Relaxed structures from a DFT study of the ligand transfer O* + SF4 → O-SF3* + F*, which hands F to a top Hf atom (originally bonded to 5 O) on bare amorphous HfO2

They can include metastable forms and reference structures, such as a clean host or a free molecule. Learned potentials proposed many of the starting structures, and made any amorphous part.

A slab (F4H6Hf28O59S), relaxed in r2SCAN+rVV10 with the first 49 atoms held:
98
Lattice="11.0452 0 0 -0.3012 10.8186 0 0 0 27.5" pbc="T T F"
H 3.936 6.808 6
O 4.147 7.473 6.655
H 0.503 1.544 7.021
H 2.618 3.776 7.005
O 1.034 0.885 7.479
O 1.971 3.436 7.627
H 6.892 8.544 7.691
O 1.544 9.102 7.869
O 9.528 8.735 8.066
Hf 3.057 7.979 8.209
H 4.377 10.627 8.22
O 2.018 6.307 8.3
O 4.565 9.685 8.312
O 6.901 8.257 8.61
Hf -0.088 9.996 8.559
O 10.165 4.413 8.75
Hf 2.333 1.742 8.914
O 4.261 1.958 8.916
Hf 1.026 4.792 8.981
H 6.879 6.044 8.958
O 9.872 0.572 9.287
O 6.962 5.309 9.578
O 7.571 2.533 9.751
Hf 8.725 8.243 9.782
O 1.72 0.124 9.932
Hf 5.617 9.168 10.042
O 1.548 3.061 10.13
Hf 8.717 4.309 10.109
O 3.958 7.954 10.117
Hf 5.618 2.347 10.356
O 9.403 6.454 10.389
O 10.53 9.066 10.431
O 5.564 0.263 10.567
Hf 8.797 1.012 10.78
O 7.66 9.826 10.836
O 0.983 5.385 10.872
O 5.046 4.194 10.951
O 6.887 7.56 10.973
O 9.74 2.813 11.215
Hf 6.206 5.764 11.69
O 1.466 8.172 11.661
Hf 0.733 10.249 11.7
Hf -0.152 6.857 11.828
Hf 0.517 3.438 11.92
O 7.726 4.499 11.956
O 4.279 2.079 12.061
O 6.846 1.814 12.203
Hf 3.387 7.977 12.179
O 5.192 9.052 12.168
O 9.943 0.189 12.289
O 4.168 6.129 12.331
O 0.989 1.499 12.377
O 2.828 10.181 12.477
Hf 5.087 0.276 12.63
O 10.3 5.051 12.613
Hf 3.999 3.96 12.739
Hf 7.385 8.735 12.738
O 9.413 8.091 12.845
O 2.029 4.117 13.149
O 6.775 6.89 13.403
Hf 7.448 3.095 13.626
O 5.757 4.424 13.639
O 6.674 10.454 13.562
O 0.478 9.941 13.757
O 0.48 6.829 13.936
Hf 10.754 1.044 14.03
O -0.065 3.141 14.193
O 3.073 8.118 14.274
O 8.759 1.671 14.408
O 4.457 0.216 14.519
O 3.807 2.855 14.556
Hf 10.357 5.149 14.601
O 8.347 4.724 14.731
Hf 10.271 8.573 14.798
O 7.873 8.659 14.948
Hf 2.3 10.146 14.933
Hf 1.924 3.321 15.024
O 1.54 1.274 15.123
O 6.314 2.473 15.197
Hf 7.555 6.559 15.179
O 3.382 5.193 15.292
Hf 7.623 10.79 15.261
Hf 2.061 6.805 15.421
O 9.65 10.441 15.427
O 9.542 6.794 15.641
Hf 5.064 4.129 15.729
O 0.906 4.971 15.841
O 0.986 8.558 15.864
Hf 4.887 1.065 16.3
O 6.087 5.897 16.339
O 6.585 0.089 16.676
O 3.085 10.644 16.691
O 4.496 2.88 17.121
F 2.975 7.14 17.196
S 5.119 7.524 17.535
F 6.623 7.839 17.922
F 4.936 6.37 18.539
F 4.584 8.605 18.528

A slab (F4H6Hf28O59S), relaxed in r2SCAN+rVV10 with the first 49 atoms held:
98
Lattice="11.0452 0 0 -0.3012 10.8186 0 0 0 27.5" pbc="T T F"
H 3.936 6.808 6
O 4.147 7.473 6.655
H 0.503 1.544 7.021
H 2.618 3.776 7.005
O 1.034 0.885 7.479
O 1.971 3.436 7.627
H 6.892 8.544 7.691
O 1.544 9.102 7.869
O 9.528 8.735 8.066
Hf 3.057 7.979 8.209
H 4.377 10.627 8.22
O 2.018 6.307 8.3
O 4.565 9.685 8.312
O 6.901 8.257 8.61
Hf -0.088 9.996 8.559
O 10.165 4.413 8.75
Hf 2.333 1.742 8.914
O 4.261 1.958 8.916
Hf 1.026 4.792 8.981
H 6.879 6.044 8.958
O 9.872 0.572 9.287
O 6.962 5.309 9.578
O 7.571 2.533 9.751
Hf 8.725 8.243 9.782
O 1.72 0.124 9.932
Hf 5.617 9.168 10.042
O 1.548 3.061 10.13
Hf 8.717 4.309 10.109
O 3.958 7.954 10.117
Hf 5.618 2.347 10.356
O 9.403 6.454 10.389
O 10.53 9.066 10.431
O 5.564 0.263 10.567
Hf 8.797 1.012 10.78
O 7.66 9.826 10.836
O 0.983 5.385 10.872
O 5.046 4.194 10.951
O 6.887 7.56 10.973
O 9.74 2.813 11.215
Hf 6.206 5.764 11.69
O 1.466 8.172 11.661
Hf 0.733 10.249 11.7
Hf -0.152 6.857 11.828
Hf 0.517 3.438 11.92
O 7.726 4.499 11.956
O 4.279 2.079 12.061
O 6.846 1.814 12.203
Hf 3.387 7.977 12.179
O 5.192 9.052 12.168
O 9.933 0.181 12.292
O 4.156 6.133 12.319
O 0.984 1.493 12.374
O 2.826 10.186 12.477
Hf 5.088 0.273 12.628
O 10.312 5.061 12.622
Hf 3.995 3.961 12.729
Hf 7.385 8.728 12.749
O 9.434 8.081 12.865
O 2.023 4.117 13.142
O 6.772 6.895 13.413
Hf 7.436 3.107 13.636
O 5.75 4.443 13.61
O 6.665 10.441 13.576
O 0.472 9.935 13.76
Hf 10.726 1.033 14.022
O 0.522 6.799 13.958
O -0.076 3.125 14.169
O 3.087 8.148 14.287
O 8.73 1.657 14.418
O 4.458 0.246 14.516
O 3.81 2.859 14.541
Hf 10.368 5.125 14.611
O 8.384 4.715 14.695
Hf 10.266 8.582 14.815
Hf 2.303 10.17 14.939
Hf 1.927 3.272 14.989
O 7.911 8.666 14.957
O 1.519 1.265 15.109
O 6.298 2.57 15.233
O 3.389 5.263 15.237
Hf 7.57 6.548 15.201
Hf 7.611 10.775 15.28
Hf 2.051 6.831 15.377
O 9.659 10.449 15.447
Hf 5.08 4.237 15.713
O 9.581 6.78 15.653
O 0.911 4.881 15.894
O 1.016 8.577 15.876
Hf 4.851 1.172 16.267
O 6.228 5.771 16.338
O 6.56 0.214 16.652
O 3.052 10.755 16.683
O 4.352 3.012 17.107
F 2.53 6.697 17.409
S 2.351 4.794 18.178
F 1.082 5.416 18.806
F 2.072 3.408 18.878
F 3.361 5.265 19.243

A slab (F4H6Hf28O59S), relaxed in r2SCAN+rVV10 with the first 49 atoms held:
98
Lattice="11.0452 0 0 -0.3012 10.8186 0 0 0 27.5" pbc="T T F"
H 3.936 6.808 6
O 4.147 7.473 6.655
H 0.503 1.544 7.021
H 2.618 3.776 7.005
O 1.034 0.885 7.479
O 1.971 3.436 7.627
H 6.892 8.544 7.691
O 1.544 9.102 7.869
O 9.528 8.735 8.066
Hf 3.057 7.979 8.209
H 4.377 10.627 8.22
O 2.018 6.307 8.3
O 4.565 9.685 8.312
O 6.901 8.257 8.61
Hf -0.088 9.996 8.559
O 10.165 4.413 8.75
Hf 2.333 1.742 8.914
O 4.261 1.958 8.916
Hf 1.026 4.792 8.981
H 6.879 6.044 8.958
O 9.872 0.572 9.287
O 6.962 5.309 9.578
O 7.571 2.533 9.751
Hf 8.725 8.243 9.782
O 1.72 0.124 9.932
Hf 5.617 9.168 10.042
O 1.548 3.061 10.13
Hf 8.717 4.309 10.109
O 3.958 7.954 10.117
Hf 5.618 2.347 10.356
O 9.403 6.454 10.389
O 10.53 9.066 10.431
O 5.564 0.263 10.567
Hf 8.797 1.012 10.78
O 7.66 9.826 10.836
O 0.983 5.385 10.872
O 5.046 4.194 10.951
O 6.887 7.56 10.973
O 9.74 2.813 11.215
Hf 6.206 5.764 11.69
O 1.466 8.172 11.661
Hf 0.733 10.249 11.7
Hf -0.152 6.857 11.828
Hf 0.517 3.438 11.92
O 7.726 4.499 11.956
O 4.279 2.079 12.061
O 6.846 1.814 12.203
Hf 3.387 7.977 12.179
O 5.192 9.052 12.168
O 9.963 0.183 12.29
O 4.155 6.127 12.335
O 1.011 1.499 12.385
O 2.83 10.17 12.514
Hf 5.115 0.287 12.639
O 10.265 5.038 12.584
Hf 3.956 3.968 12.701
O 9.445 8.087 12.793
Hf 7.376 8.725 12.75
O 1.984 4.202 13.18
O 6.755 6.909 13.481
O 6.639 10.449 13.589
Hf 7.391 3.099 13.666
O 5.693 4.396 13.657
O 0.487 9.906 13.767
O 0.48 6.79 13.875
Hf 10.756 1.036 14.034
O 10.956 3.119 14.166
O 3.048 8.087 14.262
O 8.755 1.676 14.402
O 4.414 0.28 14.525
O 3.709 2.925 14.484
Hf 10.243 5.092 14.561
O 8.276 4.701 14.796
Hf 10.225 8.584 14.753
O 8.015 8.733 14.803
Hf 2.32 10.113 14.884
Hf 1.857 3.318 15.043
O 1.535 1.264 15.14
O 6.249 2.377 15.193
Hf 7.531 6.648 15.34
Hf 1.922 6.754 15.275
Hf 7.662 10.789 15.264
O 9.7 10.464 15.449
O 9.537 6.787 15.546
O 3.301 5.209 15.588
Hf 4.956 3.953 15.763
O 0.787 4.96 15.813
O 0.982 8.414 15.901
Hf 4.91 0.858 16.378
O 6.135 5.544 16.464
O 6.676 0.039 16.711
O 3.114 10.411 16.67
F 7.278 7.706 17.021
O 4.361 2.642 17.086
S 5.602 6.409 17.997
F 4.639 5.17 18.264
F 6.869 5.805 18.678
F 5.176 7.016 19.471

A slab (F4H6Hf28O59S), relaxed in r2SCAN+rVV10 with the first 49 atoms held:
98
Lattice="11.0452 0 0 -0.3012 10.8186 0 0 0 27.5" pbc="T T F"
H 3.936 6.808 6
O 4.147 7.473 6.655
H 0.503 1.544 7.021
H 2.618 3.776 7.005
O 1.034 0.885 7.479
O 1.971 3.436 7.627
H 6.892 8.544 7.691
O 1.544 9.102 7.869
O 9.528 8.735 8.066
Hf 3.057 7.979 8.209
H 4.377 10.627 8.22
O 2.018 6.307 8.3
O 4.565 9.685 8.312
O 6.901 8.257 8.61
Hf -0.088 9.996 8.559
O 10.165 4.413 8.75
Hf 2.333 1.742 8.914
O 4.261 1.958 8.916
Hf 1.026 4.792 8.981
H 6.879 6.044 8.958
O 9.872 0.572 9.287
O 6.962 5.309 9.578
O 7.571 2.533 9.751
Hf 8.725 8.243 9.782
O 1.72 0.124 9.932
Hf 5.617 9.168 10.042
O 1.548 3.061 10.13
Hf 8.717 4.309 10.109
O 3.958 7.954 10.117
Hf 5.618 2.347 10.356
O 9.403 6.454 10.389
O 10.53 9.066 10.431
O 5.564 0.263 10.567
Hf 8.797 1.012 10.78
O 7.66 9.826 10.836
O 0.983 5.385 10.872
O 5.046 4.194 10.951
O 6.887 7.56 10.973
O 9.74 2.813 11.215
Hf 6.206 5.764 11.69
O 1.466 8.172 11.661
Hf 0.733 10.249 11.7
Hf -0.152 6.857 11.828
Hf 0.517 3.438 11.92
O 7.726 4.499 11.956
O 4.279 2.079 12.061
O 6.846 1.814 12.203
Hf 3.387 7.977 12.179
O 5.192 9.052 12.168
O 9.945 0.193 12.288
O 4.166 6.137 12.315
O 0.998 1.491 12.376
O 10.316 5.048 12.613
O 2.809 10.185 12.561
Hf 5.141 0.297 12.653
Hf 4.002 3.964 12.748
Hf 7.389 8.72 12.748
O 9.416 8.09 12.833
O 2.03 4.097 13.146
O 6.775 6.892 13.414
Hf 7.467 3.129 13.619
O 5.77 4.434 13.625
O 6.675 10.447 13.581
O 0.467 9.932 13.717
O 0.472 6.844 13.947
Hf 10.758 1.048 14.027
O -0.052 3.124 14.192
O 3.074 8.128 14.263
O 8.754 1.663 14.395
O 4.442 0.254 14.546
O 3.827 2.866 14.553
Hf 10.393 5.152 14.605
O 8.398 4.717 14.689
Hf 2.281 10.072 14.745
Hf 10.274 8.552 14.8
O 7.93 8.668 14.944
Hf 1.944 3.279 15.018
O 1.574 1.235 15.125
O 6.314 2.543 15.207
O 3.429 5.267 15.193
Hf 7.581 6.543 15.204
Hf 7.68 10.77 15.264
O 9.702 10.452 15.427
Hf 2.081 6.784 15.48
Hf 5.077 4.267 15.739
O 9.582 6.784 15.667
O 0.954 4.938 15.825
O 1.024 8.651 15.803
Hf 5.019 1.243 16.221
O 6.251 5.774 16.343
O 6.668 0.255 16.659
O 3.187 10.508 16.711
O 4.463 2.951 17.085
F 2.631 7.042 17.294
F 4.443 8.954 17.843
S 3.21 9.845 18.241
F 4.319 0.376 18.667
F 3.493 9.363 19.829

A slab (F4H6Hf28O59S), relaxed in r2SCAN+rVV10 with the first 49 atoms held:
98
Lattice="11.0452 0 0 -0.3012 10.8186 0 0 0 27.5" pbc="T T F"
H 3.936 6.808 6
O 4.147 7.473 6.655
H 0.503 1.544 7.021
H 2.618 3.776 7.005
O 1.034 0.885 7.479
O 1.971 3.436 7.627
H 6.892 8.544 7.691
O 1.544 9.102 7.869
O 9.528 8.735 8.066
Hf 3.057 7.979 8.209
H 4.377 10.627 8.22
O 2.018 6.307 8.3
O 4.565 9.685 8.312
O 6.901 8.257 8.61
Hf -0.088 9.996 8.559
O 10.165 4.413 8.75
Hf 2.333 1.742 8.914
O 4.261 1.958 8.916
Hf 1.026 4.792 8.981
H 6.879 6.044 8.958
O 9.872 0.572 9.287
O 6.962 5.309 9.578
O 7.571 2.533 9.751
Hf 8.725 8.243 9.782
O 1.72 0.124 9.932
Hf 5.617 9.168 10.042
O 1.548 3.061 10.13
Hf 8.717 4.309 10.109
O 3.958 7.954 10.117
Hf 5.618 2.347 10.356
O 9.403 6.454 10.389
O 10.53 9.066 10.431
O 5.564 0.263 10.567
Hf 8.797 1.012 10.78
O 7.66 9.826 10.836
O 0.983 5.385 10.872
O 5.046 4.194 10.951
O 6.887 7.56 10.973
O 9.74 2.813 11.215
Hf 6.206 5.764 11.69
O 1.466 8.172 11.661
Hf 0.733 10.249 11.7
Hf -0.152 6.857 11.828
Hf 0.517 3.438 11.92
O 7.726 4.499 11.956
O 4.279 2.079 12.061
O 6.846 1.814 12.203
Hf 3.387 7.977 12.179
O 5.192 9.052 12.168
O 9.962 0.171 12.276
O 4.169 6.144 12.348
O 1.004 1.479 12.361
O 2.842 10.212 12.514
Hf 5.157 0.314 12.616
O 10.357 5.093 12.657
Hf 7.317 8.721 12.739
Hf 4.024 3.95 12.763
O 9.369 8.085 12.771
O 2.054 4.108 13.116
O 6.727 6.884 13.415
O 6.685 10.469 13.541
Hf 7.474 3.109 13.634
O 5.784 4.411 13.649
O 0.473 9.87 13.769
Hf 10.757 1.031 14.015
O -0.058 3.121 14.121
O 0.422 6.945 14.078
O 2.875 8.166 14.287
O 8.78 1.673 14.386
O 4.549 0.27 14.497
O 3.83 2.823 14.542
Hf 10.077 8.542 14.643
O 8.412 4.708 14.693
Hf 10.41 5.193 14.657
Hf 2.41 10.234 14.77
O 7.903 8.669 14.863
Hf 1.934 3.253 14.969
O 1.534 1.236 15.078
O 6.358 2.437 15.201
Hf 7.515 6.469 15.201
Hf 7.63 10.816 15.247
O 3.415 5.12 15.293
O 9.635 10.429 15.41
Hf 2.252 6.683 15.611
O 9.494 6.824 15.674
Hf 5.119 4.069 15.783
O 0.954 4.832 15.807
O 0.854 9.035 16.191
Hf 4.945 1.021 16.343
O 6.254 5.63 16.359
O 3.098 10.647 16.598
O 6.662 0.088 16.705
F 3.534 7.413 16.824
O 4.539 2.803 17.158
F 1.045 6.881 17.263
S 0.548 8.963 17.657
F 0.312 10.507 17.949
F 1.896 8.938 18.405

A slab (F4H6Hf28O59S), relaxed in r2SCAN+rVV10 with the first 49 atoms held:
98
Lattice="11.0452 0 0 -0.3012 10.8186 0 0 0 27.5" pbc="T T F"
H 3.936 6.808 6
O 4.147 7.473 6.655
H 0.503 1.544 7.021
H 2.618 3.776 7.005
O 1.034 0.885 7.479
O 1.971 3.436 7.627
H 6.892 8.544 7.691
O 1.544 9.102 7.869
O 9.528 8.735 8.066
Hf 3.057 7.979 8.209
H 4.377 10.627 8.22
O 2.018 6.307 8.3
O 4.565 9.685 8.312
O 6.901 8.257 8.61
Hf -0.088 9.996 8.559
O 10.165 4.413 8.75
Hf 2.333 1.742 8.914
O 4.261 1.958 8.916
Hf 1.026 4.792 8.981
H 6.879 6.044 8.958
O 9.872 0.572 9.287
O 6.962 5.309 9.578
O 7.571 2.533 9.751
Hf 8.725 8.243 9.782
O 1.72 0.124 9.932
Hf 5.617 9.168 10.042
O 1.548 3.061 10.13
Hf 8.717 4.309 10.109
O 3.958 7.954 10.117
Hf 5.618 2.347 10.356
O 9.403 6.454 10.389
O 10.53 9.066 10.431
O 5.564 0.263 10.567
Hf 8.797 1.012 10.78
O 7.66 9.826 10.836
O 0.983 5.385 10.872
O 5.046 4.194 10.951
O 6.887 7.56 10.973
O 9.74 2.813 11.215
Hf 6.206 5.764 11.69
O 1.466 8.172 11.661
Hf 0.733 10.249 11.7
Hf -0.152 6.857 11.828
Hf 0.517 3.438 11.92
O 7.726 4.499 11.956
O 4.279 2.079 12.061
O 6.846 1.814 12.203
Hf 3.387 7.977 12.179
O 5.192 9.052 12.168
O 9.94 0.19 12.289
O 4.167 6.137 12.315
O 0.99 1.49 12.37
O 10.32 5.05 12.617
O 2.807 10.192 12.559
Hf 5.142 0.295 12.654
Hf 7.391 8.719 12.748
Hf 4.007 3.963 12.755
O 9.416 8.088 12.836
O 2.035 4.084 13.145
O 6.774 6.892 13.414
Hf 7.474 3.129 13.618
O 5.775 4.431 13.628
O 6.682 10.447 13.578
O 0.464 9.928 13.716
O 0.474 6.85 13.948
Hf 10.753 1.049 14.025
O -0.053 3.128 14.196
O 3.074 8.129 14.255
O 8.751 1.662 14.4
O 4.461 0.208 14.557
O 3.833 2.841 14.563
Hf 10.403 5.157 14.609
O 8.405 4.719 14.687
Hf 2.274 10.08 14.741
Hf 10.276 8.55 14.801
O 7.933 8.666 14.944
Hf 1.946 3.277 15.017
O 1.563 1.236 15.1
O 6.32 2.544 15.209
O 3.434 5.251 15.162
Hf 7.585 6.54 15.202
Hf 7.678 10.766 15.266
O 9.702 10.451 15.428
Hf 2.109 6.791 15.482
Hf 5.083 4.265 15.741
O 9.585 6.784 15.673
O 0.969 4.946 15.828
O 1.031 8.654 15.814
Hf 5.017 1.248 16.209
O 6.254 5.773 16.342
O 6.654 0.239 16.656
O 3.097 10.622 16.705
O 4.476 2.952 17.093
F 2.788 7.083 17.241
F 1.821 0.545 18.196
S 2.652 10.261 18.268
F 4.229 0.338 18.707
F 2.326 10.195 19.919

A slab (F4H6Hf28O59S), relaxed in r2SCAN+rVV10 with the first 49 atoms held:
98
Lattice="11.0452 0 0 -0.3012 10.8186 0 0 0 27.5" pbc="T T F"
H 3.936 6.808 6
O 4.147 7.473 6.655
H 0.503 1.544 7.021
H 2.618 3.776 7.005
O 1.034 0.885 7.479
O 1.971 3.436 7.627
H 6.892 8.544 7.691
O 1.544 9.102 7.869
O 9.528 8.735 8.066
Hf 3.057 7.979 8.209
H 4.377 10.627 8.22
O 2.018 6.307 8.3
O 4.565 9.685 8.312
O 6.901 8.257 8.61
Hf -0.088 9.996 8.559
O 10.165 4.413 8.75
Hf 2.333 1.742 8.914
O 4.261 1.958 8.916
Hf 1.026 4.792 8.981
H 6.879 6.044 8.958
O 9.872 0.572 9.287
O 6.962 5.309 9.578
O 7.571 2.533 9.751
Hf 8.725 8.243 9.782
O 1.72 0.124 9.932
Hf 5.617 9.168 10.042
O 1.548 3.061 10.13
Hf 8.717 4.309 10.109
O 3.958 7.954 10.117
Hf 5.618 2.347 10.356
O 9.403 6.454 10.389
O 10.53 9.066 10.431
O 5.564 0.263 10.567
Hf 8.797 1.012 10.78
O 7.66 9.826 10.836
O 0.983 5.385 10.872
O 5.046 4.194 10.951
O 6.887 7.56 10.973
O 9.74 2.813 11.215
Hf 6.206 5.764 11.69
O 1.466 8.172 11.661
Hf 0.733 10.249 11.7
Hf -0.152 6.857 11.828
Hf 0.517 3.438 11.92
O 7.726 4.499 11.956
O 4.279 2.079 12.061
O 6.846 1.814 12.203
Hf 3.387 7.977 12.179
O 5.192 9.052 12.168
O 9.934 0.19 12.292
O 4.145 6.132 12.328
O 0.981 1.505 12.382
O 2.825 10.186 12.477
Hf 5.089 0.276 12.634
O 10.289 5.053 12.599
Hf 3.981 3.961 12.724
Hf 7.382 8.726 12.751
O 9.436 8.069 12.86
O 2.003 4.119 13.17
O 6.761 6.894 13.414
Hf 7.411 3.096 13.639
O 5.727 4.432 13.618
O 6.67 10.442 13.572
O 0.463 9.947 13.746
Hf 10.733 1.041 14.027
O 0.526 6.762 13.974
O -0.062 3.15 14.223
O 3.129 8.166 14.299
O 8.743 1.67 14.411
O 4.464 0.25 14.52
O 3.795 2.851 14.51
Hf 10.318 5.12 14.572
O 8.362 4.725 14.672
Hf 10.265 8.578 14.809
O 7.91 8.662 14.95
Hf 2.304 10.178 14.934
Hf 1.957 3.272 15.028
O 1.538 1.272 15.113
O 6.286 2.522 15.216
Hf 7.539 6.546 15.21
O 3.287 5.17 15.307
Hf 7.629 10.777 15.273
Hf 2.097 6.876 15.398
O 9.665 10.448 15.435
Hf 5.039 4.17 15.749
O 9.566 6.764 15.662
O 0.994 8.608 15.833
O 0.794 4.889 16.037
Hf 4.891 1.082 16.314
O 6.197 5.732 16.311
O 6.618 0.161 16.682
O 3.066 10.681 16.683
O 4.399 2.883 17.09
F 2.36 6.796 17.344
F 10.455 4.078 17.816
S 0.528 5.196 17.876
F 1.759 4.256 18.074
F 0.366 5.272 19.487
